Relaxed surfaces of Fe3B2O6 (Pnnm)

Miller indices refer to the conventional cell with roughly a = 4.6 Å, b = 5.5 Å, c = 8.6 Å. A slab's termination, or an adsorbate's site, needn't be the most stable one. Unless it was free, the lattice is the bulk crystal's, which may come from another functional.

A (001) slab with OH added as an adsorbate (8 B, 12 Fe, 1 H and 25 O atoms, net moment 1 μB), relaxed in r2SCAN+U with the first 16 atoms held:
46
Lattice="4.5977 5.5418 0 -4.5977 5.5418 0 0 0 21.6831" pbc="T T F"
Fe -0.006 2.772 6.106
Fe -0.007 8.314 6.106
O -3.293 4.192 6.256
O 1.306 4.193 6.257
O -1.319 6.893 6.257
O 3.279 6.893 6.256
O 1.197 1.648 7.449
B -2.568 4.102 7.421
B 2.03 4.102 7.422
Fe -0.007 5.543 7.381
Fe 4.59 5.543 7.38
B -2.044 6.984 7.423
B 2.554 6.984 7.422
O 1.197 7.189 7.449
O -1.211 3.896 7.45
O -1.211 9.438 7.451
O -3.246 4.34 8.619
O 1.346 4.335 8.62
O -1.366 6.747 8.62
O 3.238 6.749 8.619
Fe -0.007 2.77 9.134
Fe -0.007 8.315 9.096
Fe -2.307 5.542 10.069
Fe 2.292 5.542 10.067
O 0.942 7.087 10.502
O -0.954 9.541 10.509
O 0.887 1.573 10.606
O -0.901 3.969 10.602
O -3.5 4.434 11.682
O -1.112 6.651 11.675
B 0.246 6.871 11.693
B -0.26 9.757 11.701
B 0.241 1.319 11.819
Fe 2.295 2.767 11.815
B -0.255 4.22 11.813
O 1.11 4.459 11.837
O 3.475 6.624 11.844
Fe 2.291 8.317 11.817
O 0.97 6.981 12.848
O -0.987 9.647 12.856
O 0.998 1.419 12.958
O -1.007 4.118 12.954
Fe -2.298 5.543 13.111
Fe 2.28 5.545 13.202
O 2.254 5.518 15.009
H 2.862 4.916 15.446

A (001) slab with O added as an adsorbate (8 B, 12 Fe and 25 O atoms), relaxed in r2SCAN+U with the first 16 atoms held:
45
Lattice="4.5977 5.5418 0 -4.5977 5.5418 0 0 0 21.6831" pbc="T T F"
Fe -0.006 2.772 6.106
Fe -0.007 8.314 6.106
O -3.293 4.192 6.256
O 1.306 4.193 6.257
O -1.319 6.893 6.257
O 3.279 6.893 6.256
O 1.197 1.648 7.449
B -2.568 4.102 7.421
B 2.03 4.102 7.422
Fe -0.007 5.543 7.381
Fe 4.59 5.543 7.38
B -2.044 6.984 7.423
B 2.554 6.984 7.422
O 1.197 7.189 7.449
O -1.211 3.896 7.45
O -1.211 9.438 7.451
O -3.253 4.338 8.618
O 1.352 4.34 8.62
O -1.359 6.748 8.619
O 3.232 6.745 8.62
Fe -0.007 2.771 9.096
Fe -0.005 8.314 9.13
Fe -2.304 5.543 10.069
Fe 2.291 5.541 10.07
O 0.942 1.548 10.503
O -0.956 3.995 10.505
O 0.887 7.116 10.602
O -0.902 9.506 10.602
B 0.248 1.322 11.693
B -0.263 4.218 11.696
O 1.093 4.44 11.685
O 3.489 6.643 11.681
Fe 2.287 2.781 11.818
O -3.489 4.464 11.836
O -1.123 6.616 11.837
B 0.241 6.861 11.815
Fe 2.294 8.302 11.816
B -0.256 9.762 11.814
O 0.979 1.435 12.848
O -0.995 4.102 12.85
O 0.997 6.968 12.953
O -1.011 9.658 12.953
Fe 2.292 5.542 13.127
Fe -2.308 5.539 13.203
O -2.323 5.536 14.987

A (001) slab with O added as an adsorbate (8 B, 12 Fe and 25 O atoms), relaxed in r2SCAN+U with the first 16 atoms held:
45
Lattice="4.5977 5.5418 0 -4.5977 5.5418 0 0 0 21.6831" pbc="T T F"
Fe -0.006 2.772 6.106
Fe -0.007 8.314 6.106
O -3.293 4.192 6.256
O 1.306 4.193 6.257
O -1.319 6.893 6.257
O 3.279 6.893 6.256
O 1.197 1.648 7.449
B -2.568 4.102 7.421
B 2.03 4.102 7.422
Fe -0.007 5.543 7.381
Fe 4.59 5.543 7.38
B -2.044 6.984 7.423
B 2.554 6.984 7.422
O 1.197 7.189 7.449
O -1.211 3.896 7.45
O -1.211 9.438 7.451
O 1.345 4.317 8.62
O -3.243 4.363 8.62
O -1.369 6.748 8.621
O 3.245 6.744 8.613
Fe -0.021 2.75 9.132
Fe -0.026 8.333 9.112
Fe 2.233 5.515 10.036
Fe -2.32 5.567 10.091
O -0.937 3.958 10.535
O 0.908 7.146 10.527
O -0.898 9.51 10.58
O 0.943 1.652 10.779
O 3.316 6.635 11.512
B 0.032 1.358 11.747
B -0.24 4.195 11.725
O 1.105 4.457 11.703
O -1.114 6.595 11.668
B 0.227 6.873 11.709
O -3.482 4.543 11.774
Fe 2.229 8.369 11.752
B -0.239 9.814 11.77
Fe -2.216 8.339 11.934
O -0.965 4.053 12.888
O 0.928 7.006 12.89
O -0.98 9.753 12.93
O 0.241 1.368 13.129
Fe 2.264 5.606 13.074
Fe -2.17 5.526 13.187
O -2.99 7.259 13.525

A (001) slab with O added as an adsorbate (8 B, 12 Fe and 25 O atoms), relaxed in r2SCAN+U with the first 16 atoms held:
45
Lattice="4.5977 5.5418 0 -4.5977 5.5418 0 0 0 21.6831" pbc="T T F"
Fe -0.006 2.772 6.106
Fe -0.007 8.314 6.106
O -3.293 4.192 6.256
O 1.306 4.193 6.257
O -1.319 6.893 6.257
O 3.279 6.893 6.256
O 1.197 1.648 7.449
B -2.568 4.102 7.421
B 2.03 4.102 7.422
Fe -0.007 5.543 7.381
Fe 4.59 5.543 7.38
B -2.044 6.984 7.423
B 2.554 6.984 7.422
O 1.197 7.189 7.449
O -1.211 3.896 7.45
O -1.211 9.438 7.451
O -3.251 4.338 8.619
O 1.35 4.335 8.621
O 3.234 6.744 8.619
O -1.359 6.752 8.617
Fe -0.005 2.768 9.107
Fe -0.006 8.315 9.125
Fe -2.294 5.549 10.062
Fe 2.298 5.527 10.07
O 0.941 1.555 10.531
O -0.961 3.979 10.524
O 0.906 7.091 10.558
O -0.919 9.506 10.6
B 0.248 1.298 11.709
B -0.293 4.206 11.728
O 1.065 4.401 11.74
O -1.128 6.609 11.744
O 3.488 6.646 11.697
O -3.494 4.472 11.803
B 0.234 6.85 11.763
Fe 2.274 8.296 11.791
B -0.264 9.772 11.805
Fe 2.291 2.762 11.865
O 0.975 1.372 12.882
O -1.057 4.099 12.874
O 0.974 6.971 12.908
O -1.009 9.678 12.95
Fe 2.267 5.547 13.126
Fe -2.317 5.536 13.164
O -1.812 6.028 14.613

A (001) slab with O2H added as an adsorbate (8 B, 12 Fe, 1 H and 26 O atoms, net moment 1 μB), relaxed in r2SCAN+U with the first 16 atoms held:
47
Lattice="4.5977 5.5418 0 -4.5977 5.5418 0 0 0 21.6831" pbc="T T F"
Fe -0.006 2.772 6.106
Fe -0.007 8.314 6.106
O -3.293 4.192 6.256
O 1.306 4.193 6.257
O -1.319 6.893 6.257
O 3.279 6.893 6.256
O 1.197 1.648 7.449
B -2.568 4.102 7.421
B 2.03 4.102 7.422
Fe -0.007 5.543 7.381
Fe 4.59 5.543 7.38
B -2.044 6.984 7.423
B 2.554 6.984 7.422
O 1.197 7.189 7.449
O -1.211 3.896 7.45
O -1.211 9.438 7.451
O -3.247 4.343 8.618
O 1.345 4.337 8.619
O -1.364 6.747 8.62
O 3.238 6.746 8.619
Fe -0.009 2.771 9.129
Fe -0.007 8.317 9.099
Fe -2.304 5.544 10.066
Fe 2.285 5.539 10.069
O 0.946 7.102 10.512
O -0.951 9.539 10.514
O 0.896 1.579 10.602
O -0.907 3.972 10.588
O -3.502 4.444 11.691
O -1.107 6.657 11.683
B 0.251 6.874 11.703
B -0.261 9.758 11.709
B 0.252 1.326 11.814
Fe -2.304 2.782 11.807
Fe 2.291 2.783 11.804
B -0.247 4.228 11.795
O 1.111 4.48 11.808
O 3.485 6.627 11.832
O -1.001 4.116 12.937
O 0.976 6.986 12.86
O -0.99 9.642 12.863
O 1.004 1.432 12.956
Fe -2.294 5.543 13.098
Fe 2.317 5.586 13.211
O 1.703 4.653 15.05
O 2.604 5.802 15.061
H 2.313 3.917 15.225

A (001) slab with O2H added as an adsorbate (8 B, 12 Fe, 1 H and 26 O atoms, net moment 1 μB), relaxed in r2SCAN+U with the first 16 atoms held:
47
Lattice="4.5977 5.5418 0 -4.5977 5.5418 0 0 0 21.6831" pbc="T T F"
Fe -0.006 2.772 6.106
Fe -0.007 8.314 6.106
O -3.293 4.192 6.256
O 1.306 4.193 6.257
O -1.319 6.893 6.257
O 3.279 6.893 6.256
O 1.197 1.648 7.449
B -2.568 4.102 7.421
B 2.03 4.102 7.422
Fe -0.007 5.543 7.381
Fe 4.59 5.543 7.38
B -2.044 6.984 7.423
B 2.554 6.984 7.422
O 1.197 7.189 7.449
O -1.211 3.896 7.45
O -1.211 9.438 7.451
O -3.254 4.335 8.615
O 1.347 4.342 8.619
O -1.361 6.748 8.62
O 3.236 6.751 8.621
Fe -0.005 2.772 9.12
Fe -0.009 8.316 9.118
Fe -2.324 5.534 10.06
Fe 2.286 5.561 10.062
O -0.932 9.546 10.541
O 0.949 1.581 10.561
O -0.95 3.97 10.553
O 0.921 7.129 10.587
B -0.254 4.243 11.726
O 1.103 4.447 11.696
O -3.486 4.487 11.711
O -1.111 6.598 11.749
B -0.238 9.787 11.738
B 0.287 1.356 11.772
O 3.525 6.713 11.782
B 0.253 6.856 11.782
Fe -2.276 8.334 11.771
Fe -2.316 2.814 11.855
O 1.055 1.47 12.918
O -0.967 4.181 12.908
O 0.977 6.954 12.941
O -0.983 9.658 12.89
Fe 2.317 5.546 13.08
Fe -2.206 5.616 13.182
O -2.976 4.978 14.683
H -3.253 6.67 15.448
O -2.511 6.043 15.502

A (001) slab with O2H added as an adsorbate (8 B, 12 Fe, 1 H and 26 O atoms, net moment 1 μB), relaxed in r2SCAN+U with the first 16 atoms held:
47
Lattice="4.5977 5.5418 0 -4.5977 5.5418 0 0 0 21.6831" pbc="T T F"
Fe -0.006 2.772 6.106
Fe -0.007 8.314 6.106
O -3.293 4.192 6.256
O 1.306 4.193 6.257
O -1.319 6.893 6.257
O 3.279 6.893 6.256
O 1.197 1.648 7.449
B -2.568 4.102 7.421
B 2.03 4.102 7.422
Fe -0.007 5.543 7.381
Fe 4.59 5.543 7.38
B -2.044 6.984 7.423
B 2.554 6.984 7.422
O 1.197 7.189 7.449
O -1.211 3.896 7.45
O -1.211 9.438 7.451
O -3.251 4.337 8.618
O 1.346 4.338 8.62
O -1.363 6.743 8.62
O 3.24 6.754 8.617
Fe -0.009 2.772 9.118
Fe -0.005 8.313 9.117
Fe -2.301 5.523 10.06
Fe 2.292 5.562 10.067
O -0.945 9.526 10.535
O 0.933 1.554 10.565
O -0.95 3.96 10.575
O 0.931 7.126 10.567
B 0.219 1.318 11.739
Fe 2.282 2.78 11.748
O 1.095 4.467 11.729
O 3.473 6.623 11.712
O -1.121 6.66 11.715
B 0.242 6.859 11.75
B -0.288 9.752 11.748
B -0.264 4.233 11.758
O -3.526 4.427 11.759
Fe 2.282 8.296 11.887
O 0.933 1.453 12.928
O -0.983 4.157 12.926
O 0.96 6.92 12.922
O -1.047 9.621 12.887
Fe -2.318 5.559 13.086
Fe 2.245 5.491 13.197
H -0.251 1.852 14.158
O -1.12 1.939 14.639
O 3.049 6.186 14.737

A (001) slab with O2H added as an adsorbate (8 B, 12 Fe, 1 H and 26 O atoms, net moment 1 μB), relaxed in r2SCAN+U with the first 16 atoms held:
47
Lattice="4.5977 5.5418 0 -4.5977 5.5418 0 0 0 21.6831" pbc="T T F"
Fe -0.006 2.772 6.106
Fe -0.007 8.314 6.106
O -3.293 4.192 6.256
O 1.306 4.193 6.257
O -1.319 6.893 6.257
O 3.279 6.893 6.256
O 1.197 1.648 7.449
B -2.568 4.102 7.421
B 2.03 4.102 7.422
Fe -0.007 5.543 7.381
Fe 4.59 5.543 7.38
B -2.044 6.984 7.423
B 2.554 6.984 7.422
O 1.197 7.189 7.449
O -1.211 3.896 7.45
O -1.211 9.438 7.451
O -3.246 4.339 8.619
O 1.345 4.335 8.62
O -1.366 6.744 8.619
O 3.239 6.753 8.619
Fe -0.007 2.773 9.135
Fe -0.006 8.312 9.097
Fe -2.296 5.538 10.067
Fe 2.292 5.544 10.068
O 0.917 7.074 10.504
O -0.964 9.522 10.508
O 0.911 1.585 10.611
O -0.899 3.966 10.613
O -3.505 4.431 11.667
O -1.134 6.651 11.69
B 0.228 6.861 11.7
B -0.267 9.755 11.695
B 0.224 1.312 11.791
Fe 2.288 2.778 11.825
B -0.256 4.213 11.829
O 3.462 6.612 11.758
Fe 2.274 8.308 11.821
O 1.106 4.453 11.869
O 0.954 6.974 12.85
O -0.985 9.666 12.856
O 0.937 1.392 12.97
O -1.019 4.108 12.965
Fe -2.321 5.526 13.098
Fe 2.318 5.59 13.219
H -0.514 1.284 14.651
O 3.121 6.979 14.694
O 2.572 5.694 15.08

A (001) slab (8 B, 12 Fe and 24 O atoms), relaxed in r2SCAN+U with the first 16 atoms held:
44
Lattice="4.5977 5.5418 0 -4.5977 5.5418 0 0 0 21.6831" pbc="T T F"
Fe -0.006 2.772 6.106
Fe -0.007 8.314 6.106
O -3.293 4.192 6.256
O 1.306 4.193 6.257
O -1.319 6.893 6.257
O 3.279 6.893 6.256
O 1.197 1.648 7.449
B -2.568 4.102 7.421
B 2.03 4.102 7.422
Fe -0.007 5.543 7.381
Fe 4.59 5.543 7.38
B -2.044 6.984 7.423
B 2.554 6.984 7.422
O 1.197 7.189 7.449
O -1.211 3.896 7.45
O -1.211 9.438 7.451
O -3.252 4.334 8.618
O 1.346 4.335 8.619
O -1.36 6.751 8.62
O 3.238 6.751 8.618
Fe -0.006 2.771 9.123
Fe -0.006 8.315 9.123
Fe -2.304 5.541 10.059
Fe 2.292 5.543 10.057
O 0.94 1.564 10.562
O -0.953 3.979 10.563
O 0.939 7.105 10.561
O -0.953 9.523 10.561
O -3.51 4.42 11.73
O 1.088 4.415 11.731
O -1.1 6.666 11.731
O 3.496 6.668 11.73
B 0.255 1.331 11.758
Fe 2.293 2.769 11.797
B -0.269 4.211 11.76
B 0.257 6.872 11.759
Fe 2.291 8.315 11.8
B -0.269 9.755 11.759
O 0.98 1.421 12.924
O -0.995 4.122 12.925
O 0.982 6.963 12.924
O -0.993 9.662 12.924
Fe -2.306 5.543 13.075
Fe 2.293 5.541 13.073
